Relaxed structures from a DFT study of Al on Ge's site at the 30° Shockley partial in Ge (Fd-3m)

They can include metastable forms and reference structures, such as a clean host or a free molecule. Learned potentials proposed many of the starting structures, and made any amorphous part.

The defect in the perfect supercell (AlGe575, charge +1), relaxed in r2SCAN:
576
Lattice="20.8635 -19.6703 0 20.8635 19.6703 0 0 0 16.0607" pbc="T T T"
Ge 20.865 -17.211 -0.001
Ge 23.182 -16.393 0.001
Ge 16.23 -13.931 0
Ge 23.183 -13.933 0
Ge 18.546 -13.113 0.001
Ge 25.499 -13.114 0.001
Ge 11.592 -10.654 -0.001
Ge 18.548 -10.653 0
Ge 25.502 -10.654 0.001
Ge 13.909 -9.836 0.001
Ge 20.865 -9.835 0.001
Ge 27.817 -9.835 -0.001
Ge 13.911 -7.375 -0.001
Ge 20.865 -7.375 0
Ge 27.812 -7.373 0.009
Ge 9.273 -6.558 0
Ge 16.228 -6.557 0.001
Ge 23.182 -6.558 0.001
Ge 9.274 -4.096 -0.001
Ge 16.229 -4.096 -0.001
Ge 23.186 -4.098 0
Ge 4.636 -3.279 0
Ge 11.591 -3.279 0
Ge 18.547 -3.279 0.001
Ge 25.504 -3.282 0
Ge 4.637 -0.819 -0.001
Ge 11.592 -0.817 -0.001
Ge 18.548 -0.818 -0.001
Ge 25.504 -0.821 -0.001
Ge 32.452 -0.813 0.007
Ge 0 -0.001 0
Ge 6.954 -0.001 0.001
Ge 13.909 0.001 0
Ge 20.865 0 0.001
Ge 27.822 -0.004 0
Ge 34.773 -0.002 -0.002
Ge 6.956 2.46 0
Ge 13.91 2.463 -0.001
Ge 20.865 2.46 -0.001
Ge 27.82 2.457 -0.001
Ge 34.775 2.459 0
Ge 9.273 3.28 0.001
Ge 16.227 3.28 0
Ge 23.183 3.278 0
Ge 30.137 3.277 0
Ge 37.092 3.278 0
Ge 9.276 5.741 -0.001
Ge 23.182 5.738 -0.001
Ge 30.137 5.738 -0.001
Ge 11.591 6.566 0
Ge 18.544 6.56 0
Ge 25.5 6.556 0
Ge 32.455 6.555 0
Ge 25.5 9.016 -0.001
Ge 13.918 9.847 0.017
Ge 20.861 9.836 0
Ge 27.817 9.834 0
Ge 27.819 12.295 -0.001
Ge 16.221 13.1 0.017
Ge 23.181 13.113 -0.001
Ge 18.538 16.388 -0.001
Ge 19.704 -16.393 2.008
Ge 19.706 -13.932 2.008
Ge 26.662 -13.931 2.007
Ge 15.069 -13.114 2.008
Ge 22.023 -13.114 2.009
Ge 15.07 -10.653 2.007
Ge 22.024 -10.654 2.008
Ge 28.982 -10.65 2.006
Ge 10.432 -9.837 2.008
Ge 17.387 -9.835 2.009
Ge 24.34 -9.836 2.009
Ge 10.434 -7.375 2.006
Ge 17.388 -7.374 2.007
Ge 24.336 -7.376 2.012
Ge 31.304 -7.368 1.997
Ge 12.75 -6.557 2.007
Ge 19.705 -6.558 2.009
Ge 26.651 -6.56 2.013
Ge 33.634 -6.573 2.006
Ge 5.796 -4.097 2.006
Ge 12.751 -4.096 2.007
Ge 19.707 -4.097 2.007
Ge 26.664 -4.098 2.008
Ge 33.612 -4.105 1.997
Ge 8.113 -3.279 2.008
Ge 15.069 -3.278 2.008
Ge 22.025 -3.28 2.008
Ge 28.983 -3.285 2.002
Ge 35.929 -3.285 2.002
Ge 1.161 -0.819 2.006
Ge 8.115 -0.818 2.007
Ge 15.069 -0.817 2.007
Ge 22.025 -0.819 2.007
Ge 28.981 -0.822 2.007
Ge 35.932 -0.823 2.005
Ge 3.478 0 2.008
Ge 10.432 0 2.008
Ge 17.387 0 2.008
Ge 24.343 -0.002 2.008
Ge 31.295 0.005 2.011
Ge 38.249 -0.003 2.006
Ge 3.479 2.46 2.007
Ge 10.433 2.461 2.007
Ge 17.387 2.461 2.006
Ge 24.342 2.458 2.006
Ge 31.295 2.464 2.01
Ge 38.251 2.458 2.007
Ge 5.796 3.279 2.008
Ge 12.75 3.28 2.008
Ge 19.705 3.279 2.008
Ge 26.66 3.276 2.008
Ge 33.614 3.277 2.008
Ge 12.751 5.742 2.005
Ge 19.704 5.74 2.006
Ge 26.66 5.737 2.006
Ge 33.615 5.738 2.007
Ge 8.115 6.559 2.007
Ge 15.072 6.55 2.014
Ge 22.022 6.557 2.007
Ge 28.977 6.555 2.008
Ge 15.071 9.007 2.009
Ge 22.022 9.018 2.005
Ge 28.978 9.016 2.006
Ge 10.436 9.839 2.003
Ge 17.385 9.837 2.009
Ge 24.34 9.835 2.007
Ge 17.401 12.3 2.008
Ge 24.342 12.295 2.006
Ge 19.714 13.113 2.013
Ge 26.659 13.113 2.007
Ge 19.705 15.573 2.004
Ge 22.022 16.391 2.007
Ge 20.865 -17.211 4.015
Ge 23.182 -16.392 4.016
Ge 16.229 -13.933 4.015
Ge 23.184 -13.932 4.015
Ge 18.545 -13.114 4.016
Ge 25.501 -13.113 4.016
Ge 11.592 -10.653 4.015
Ge 18.547 -10.654 4.015
Ge 25.503 -10.653 4.015
Ge 13.909 -9.836 4.016
Ge 20.863 -9.836 4.017
Ge 27.82 -9.835 4.015
Ge 13.91 -7.375 4.014
Ge 20.862 -7.375 4.017
Ge 27.822 -7.374 4.014
Ge 9.274 -6.558 4.015
Ge 16.226 -6.557 4.015
Ge 23.178 -6.558 4.019
Ge 30.142 -6.562 4.009
Ge 9.274 -4.097 4.014
Ge 16.229 -4.096 4.014
Ge 23.184 -4.098 4.015
Ge 30.14 -4.099 4.013
Ge 37.09 -4.098 4.011
Ge 4.636 -3.279 4.015
Ge 11.591 -3.279 4.015
Ge 18.547 -3.279 4.015
Ge 25.502 -3.281 4.016
Ge 32.459 -3.285 4.009
Ge 4.638 -0.818 4.015
Ge 11.592 -0.818 4.015
Ge 18.548 -0.819 4.014
Ge 25.502 -0.82 4.015
Ge 32.456 -0.822 4.013
Ge 39.41 -0.82 4.013
Ge 0 -0.001 4.015
Ge 6.955 0 4.016
Ge 13.909 0 4.016
Ge 20.865 -0.001 4.015
Ge 27.82 -0.004 4.016
Ge 34.773 -0.004 4.014
Ge 6.956 2.461 4.015
Ge 13.91 2.462 4.015
Ge 20.865 2.46 4.014
Ge 27.82 2.458 4.015
Ge 34.774 2.457 4.015
Ge 9.273 3.28 4.016
Ge 16.229 3.274 4.018
Ge 23.182 3.277 4.015
Ge 30.135 3.28 4.018
Ge 37.091 3.276 4.015
Ge 9.275 5.741 4.014
Ge 16.23 5.733 4.018
Ge 23.183 5.738 4.013
Ge 30.136 5.74 4.016
Ge 11.592 6.559 4.015
Ge 18.546 6.557 4.016
Ge 25.5 6.555 4.015
Ge 32.454 6.556 4.016
Ge 11.593 9.021 4.012
Ge 18.546 9.018 4.013
Ge 25.501 9.016 4.013
Ge 13.912 9.835 4.015
Ge 20.864 9.835 4.016
Ge 27.818 9.835 4.015
Ge 13.907 12.299 4.019
Ge 20.872 12.296 4.017
Ge 27.82 12.295 4.013
Ge 16.228 13.11 4.014
Ge 23.187 13.113 4.017
Ge 23.183 15.573 4.014
Ge 18.544 16.389 4.014
Ge 19.705 -16.393 6.023
Ge 19.706 -13.932 6.022
Ge 26.661 -13.931 6.023
Ge 15.068 -13.115 6.023
Ge 22.023 -13.114 6.024
Ge 15.069 -10.654 6.022
Ge 22.025 -10.653 6.023
Ge 28.98 -10.651 6.023
Ge 10.431 -9.836 6.023
Ge 17.386 -9.835 6.024
Ge 24.342 -9.835 6.024
Ge 10.433 -7.375 6.022
Ge 17.385 -7.375 6.022
Ge 24.343 -7.375 6.023
Ge 31.297 -7.372 6.022
Ge 12.75 -6.557 6.023
Ge 19.701 -6.557 6.024
Ge 26.662 -6.559 6.024
Ge 33.617 -6.56 6.023
Ge 5.797 -4.097 6.022
Ge 12.751 -4.096 6.022
Ge 19.706 -4.097 6.022
Ge 26.663 -4.098 6.022
Ge 33.613 -4.098 6.022
Ge 8.114 -3.279 6.023
Ge 15.068 -3.279 6.023
Ge 22.024 -3.279 6.024
Ge 28.982 -3.284 6.023
Ge 35.932 -3.283 6.023
Ge 1.16 -0.819 6.022
Ge 8.115 -0.818 6.022
Ge 15.07 -0.818 6.022
Ge 22.024 -0.819 6.022
Ge 28.98 -0.822 6.022
Ge 35.932 -0.821 6.022
Ge 3.477 0 6.023
Ge 10.432 0 6.023
Ge 17.388 -0.004 6.024
Ge 24.342 -0.001 6.024
Ge 31.298 -0.004 6.023
Ge 38.249 -0.003 6.023
Ge 3.479 2.46 6.022
Ge 10.433 2.462 6.022
Ge 17.39 2.456 6.022
Ge 24.342 2.459 6.022
Ge 31.297 2.458 6.022
Ge 38.251 2.458 6.022
Ge 5.796 3.279 6.023
Ge 12.75 3.28 6.023
Ge 19.706 3.277 6.023
Ge 26.659 3.276 6.023
Ge 33.614 3.276 6.023
Ge 12.751 5.741 6.022
Ge 19.706 5.738 6.022
Ge 26.66 5.737 6.022
Ge 33.615 5.737 6.022
Ge 8.115 6.558 6.024
Ge 15.069 6.556 6.023
Ge 22.024 6.556 6.023
Ge 28.976 6.558 6.023
Ge 15.068 9.018 6.022
Ge 22.025 9.016 6.021
Ge 28.977 9.018 6.022
Ge 10.435 9.836 6.024
Ge 17.386 9.836 6.023
Ge 24.342 9.834 6.023
Ge 17.388 12.298 6.021
Ge 24.348 12.295 6.021
Ge 19.706 13.113 6.022
Ge 26.663 13.113 6.023
Ge 19.705 15.574 6.021
Ge 22.022 16.391 6.022
Ge 20.865 -17.211 8.03
Ge 23.182 -16.392 8.031
Ge 16.229 -13.932 8.03
Ge 23.184 -13.932 8.03
Ge 18.546 -13.114 8.031
Ge 25.501 -13.113 8.032
Ge 11.592 -10.653 8.03
Ge 18.547 -10.653 8.03
Ge 25.503 -10.653 8.031
Ge 13.909 -9.836 8.031
Ge 20.863 -9.835 8.031
Ge 27.82 -9.835 8.033
Ge 13.91 -7.374 8.03
Ge 20.862 -7.375 8.028
Ge 27.822 -7.374 8.031
Ge 9.274 -6.558 8.031
Ge 16.226 -6.557 8.031
Ge 23.178 -6.558 8.029
Ge 30.142 -6.561 8.038
Ge 9.274 -4.097 8.03
Ge 16.229 -4.096 8.03
Ge 23.184 -4.097 8.03
Ge 30.14 -4.099 8.032
Ge 37.09 -4.098 8.032
Ge 4.637 -3.279 8.03
Ge 11.591 -3.279 8.031
Ge 18.547 -3.279 8.032
Ge 25.502 -3.28 8.032
Ge 32.459 -3.284 8.037
Ge 4.638 -0.818 8.029
Ge 11.592 -0.817 8.03
Ge 18.548 -0.819 8.031
Ge 25.502 -0.82 8.029
Ge 32.456 -0.821 8.03
Ge 39.41 -0.82 8.03
Ge 0 -0.001 8.03
Ge 6.955 0 8.03
Ge 13.909 0 8.031
Ge 20.865 -0.001 8.031
Ge 27.82 -0.004 8.031
Ge 34.773 -0.004 8.032
Ge 6.956 2.461 8.03
Ge 13.91 2.462 8.03
Ge 20.865 2.46 8.03
Ge 27.82 2.458 8.029
Ge 34.774 2.458 8.03
Ge 9.273 3.28 8.031
Ge 16.229 3.275 8.029
Ge 23.183 3.277 8.031
Ge 30.136 3.28 8.028
Ge 37.091 3.277 8.031
Ge 9.275 5.741 8.031
Ge 16.23 5.734 8.027
Ge 23.183 5.738 8.03
Ge 30.136 5.74 8.028
Ge 11.592 6.56 8.032
Ge 18.546 6.557 8.03
Ge 25.5 6.555 8.031
Ge 32.454 6.556 8.03
Ge 11.593 9.022 8.033
Ge 18.546 9.018 8.03
Ge 25.501 9.016 8.03
Ge 13.912 9.836 8.032
Ge 20.864 9.835 8.03
Ge 27.818 9.835 8.031
Ge 13.907 12.299 8.024
Ge 20.872 12.296 8.025
Ge 27.82 12.295 8.03
Ge 16.228 13.11 8.032
Ge 23.187 13.113 8.028
Ge 23.183 15.573 8.029
Ge 18.544 16.389 8.031
Ge 19.704 -16.393 10.038
Ge 19.706 -13.932 10.037
Ge 26.662 -13.931 10.038
Ge 15.069 -13.114 10.038
Ge 22.023 -13.114 10.039
Ge 15.07 -10.653 10.037
Ge 22.024 -10.654 10.037
Ge 28.982 -10.65 10.04
Ge 10.432 -9.836 10.039
Ge 17.387 -9.835 10.039
Ge 24.341 -9.836 10.039
Ge 10.434 -7.375 10.038
Ge 17.388 -7.374 10.037
Ge 24.336 -7.375 10.034
Ge 31.303 -7.368 10.048
Ge 12.75 -6.557 10.039
Ge 19.705 -6.557 10.039
Ge 26.651 -6.559 10.035
Ge 33.633 -6.572 10.04
Ge 5.796 -4.097 10.037
Ge 12.751 -4.096 10.037
Ge 19.707 -4.097 10.038
Ge 26.664 -4.098 10.037
Ge 33.612 -4.104 10.046
Ge 8.114 -3.279 10.038
Ge 15.069 -3.278 10.039
Ge 22.025 -3.28 10.039
Ge 28.983 -3.285 10.045
Ge 35.929 -3.285 10.043
Ge 1.161 -0.818 10.037
Ge 8.115 -0.818 10.037
Ge 15.07 -0.817 10.038
Ge 22.025 -0.819 10.037
Ge 28.981 -0.822 10.037
Ge 35.932 -0.822 10.039
Ge 3.478 0 10.038
Ge 10.432 0 10.038
Ge 17.387 0 10.039
Ge 24.343 -0.002 10.039
Ge 31.294 0.006 10.034
Ge 38.249 -0.003 10.039
Ge 3.479 2.46 10.037
Ge 10.433 2.461 10.038
Ge 17.387 2.461 10.038
Ge 24.343 2.458 10.037
Ge 31.295 2.465 10.034
Ge 38.251 2.459 10.037
Ge 5.796 3.279 10.039
Ge 12.75 3.28 10.039
Ge 19.705 3.279 10.039
Ge 26.66 3.276 10.039
Ge 33.614 3.277 10.038
Ge 12.751 5.742 10.04
Ge 19.704 5.74 10.038
Ge 26.66 5.737 10.037
Ge 33.615 5.739 10.037
Ge 8.115 6.559 10.04
Ge 15.072 6.551 10.034
Ge 22.022 6.557 10.038
Ge 28.977 6.556 10.039
Ge 15.07 9.008 10.036
Ge 22.023 9.018 10.037
Ge 28.978 9.016 10.037
Ge 10.436 9.84 10.044
Ge 17.385 9.837 10.037
Ge 24.34 9.835 10.038
Ge 17.401 12.3 10.034
Ge 24.342 12.295 10.037
Ge 19.714 13.113 10.032
Ge 26.659 13.113 10.038
Ge 19.705 15.574 10.038
Ge 22.022 16.392 10.038
Ge 20.865 -17.211 12.045
Ge 23.182 -16.393 12.046
Ge 16.23 -13.931 12.045
Ge 23.183 -13.932 12.045
Ge 18.547 -13.113 12.046
Ge 25.499 -13.114 12.046
Ge 11.592 -10.654 12.045
Ge 18.548 -10.652 12.045
Ge 25.502 -10.654 12.045
Ge 13.909 -9.836 12.046
Ge 20.865 -9.835 12.047
Ge 27.818 -9.835 12.049
Ge 13.911 -7.374 12.045
Ge 20.865 -7.375 12.045
Ge 27.812 -7.373 12.037
Ge 9.273 -6.558 12.046
Ge 16.228 -6.557 12.046
Ge 23.182 -6.558 12.047
Ge 9.274 -4.096 12.045
Ge 16.229 -4.096 12.045
Ge 23.186 -4.098 12.045
Ge 30.149 -4.105 12.046
Ge 4.636 -3.279 12.046
Ge 11.591 -3.278 12.046
Ge 18.547 -3.279 12.046
Ge 25.504 -3.282 12.047
Ge 4.637 -0.819 12.045
Ge 11.592 -0.817 12.045
Ge 18.548 -0.818 12.045
Ge 25.504 -0.821 12.045
Ge 32.452 -0.811 12.036
Ge 39.411 -0.82 12.045
Ge 0 -0.001 12.045
Ge 6.955 0 12.046
Ge 13.909 0.001 12.046
Ge 20.865 0 12.046
Ge 27.822 -0.004 12.047
Ge 34.773 -0.002 12.047
Ge 6.956 2.46 12.045
Ge 13.91 2.463 12.046
Ge 20.865 2.46 12.045
Ge 27.82 2.457 12.045
Ge 34.775 2.46 12.044
Ge 9.273 3.28 12.046
Ge 16.227 3.28 12.047
Ge 23.183 3.278 12.046
Ge 30.137 3.277 12.046
Ge 37.092 3.279 12.046
Ge 9.276 5.741 12.046
Ge 16.227 5.742 12.046
Ge 23.182 5.738 12.045
Ge 30.137 5.738 12.045
Ge 11.591 6.566 12.047
Ge 18.544 6.56 12.046
Ge 25.5 6.556 12.046
Ge 32.455 6.555 12.046
Ge 18.543 9.021 12.046
Ge 25.5 9.016 12.044
Ge 13.918 9.847 12.031
Ge 20.861 9.836 12.045
Ge 27.817 9.834 12.046
Ge 13.91 12.3 12.049
Ge 20.863 12.297 12.045
Ge 27.819 12.295 12.045
Ge 16.221 13.1 12.028
Ge 23.181 13.113 12.046
Ge 23.182 15.573 12.044
Ge 18.538 16.388 12.046
Ge 30.126 -6.572 12.061
Ge 37.086 -4.103 12.052
Ge 32.464 -3.266 12.06
Ge 11.597 9.029 12.054
Ge 19.708 -16.388 14.053
Ge 19.709 -13.928 14.053
Ge 26.656 -13.938 14.053
Ge 15.069 -13.115 14.054
Ge 22.025 -13.112 14.054
Ge 15.07 -10.653 14.053
Ge 22.026 -10.652 14.053
Ge 28.975 -10.665 14.053
Ge 10.432 -9.837 14.054
Ge 17.387 -9.835 14.054
Ge 24.343 -9.835 14.055
Ge 31.275 -9.824 14.054
Ge 10.433 -7.375 14.052
Ge 17.388 -7.374 14.053
Ge 24.344 -7.374 14.053
Ge 31.304 -7.371 14.052
Ge 12.75 -6.557 14.054
Ge 19.705 -6.557 14.054
Ge 26.661 -6.561 14.055
Al 33.614 -6.557 14.053
Ge 5.796 -4.097 14.052
Ge 12.752 -4.096 14.052
Ge 19.707 -4.097 14.053
Ge 26.666 -4.099 14.053
Ge 33.616 -4.098 14.051
Ge 8.113 -3.279 14.053
Ge 15.069 -3.278 14.054
Ge 22.025 -3.28 14.054
Ge 28.985 -3.286 14.054
Ge 35.916 -3.265 14.053
Ge 1.159 -0.82 14.052
Ge 8.115 -0.818 14.053
Ge 15.07 -0.816 14.053
Ge 22.026 -0.819 14.053
Ge 28.982 -0.824 14.053
Ge 35.945 -0.81 14.052
Ge 3.475 -0.003 14.053
Ge 10.432 0.001 14.054
Ge 17.387 0 14.054
Ge 24.343 -0.002 14.054
Ge 31.299 -0.003 14.054
Ge 38.256 0.008 14.053
Ge 3.476 2.457 14.053
Ge 10.433 2.462 14.053
Ge 17.387 2.461 14.052
Ge 24.343 2.458 14.052
Ge 31.297 2.458 14.052
Ge 38.256 2.467 14.052
Ge 5.792 3.274 14.054
Ge 12.75 3.282 14.054
Ge 19.705 3.279 14.054
Ge 26.66 3.276 14.054
Ge 33.614 3.275 14.053
Ge 12.751 5.745 14.053
Ge 19.704 5.74 14.052
Ge 26.66 5.737 14.052
Ge 33.615 5.737 14.053
Ge 8.107 6.549 14.054
Ge 15.067 6.566 14.054
Ge 22.022 6.558 14.053
Ge 28.977 6.556 14.054
Ge 15.06 9.029 14.053
Ge 22.022 9.018 14.052
Ge 28.978 9.017 14.052
Ge 17.38 9.84 14.053
Ge 24.34 9.835 14.053
Ge 17.376 12.303 14.052
Ge 24.342 12.295 14.052
Ge 19.696 13.111 14.053
Ge 26.659 13.113 14.053
Ge 19.703 15.572 14.052
Ge 22.019 16.39 14.053
Ge 30.126 -6.573 16.047
Ge 32.464 -3.268 16.047
Ge 30.149 -4.106 16.058
Ge 37.085 -4.104 16.051
Ge 39.41 -0.82 16.059
Ge 16.226 5.742 16.059
Ge 11.597 9.029 16.052
Ge 18.543 9.021 16.058
Ge 13.91 12.299 16.052
Ge 20.863 12.297 16.058
Ge 23.182 15.573 16.059
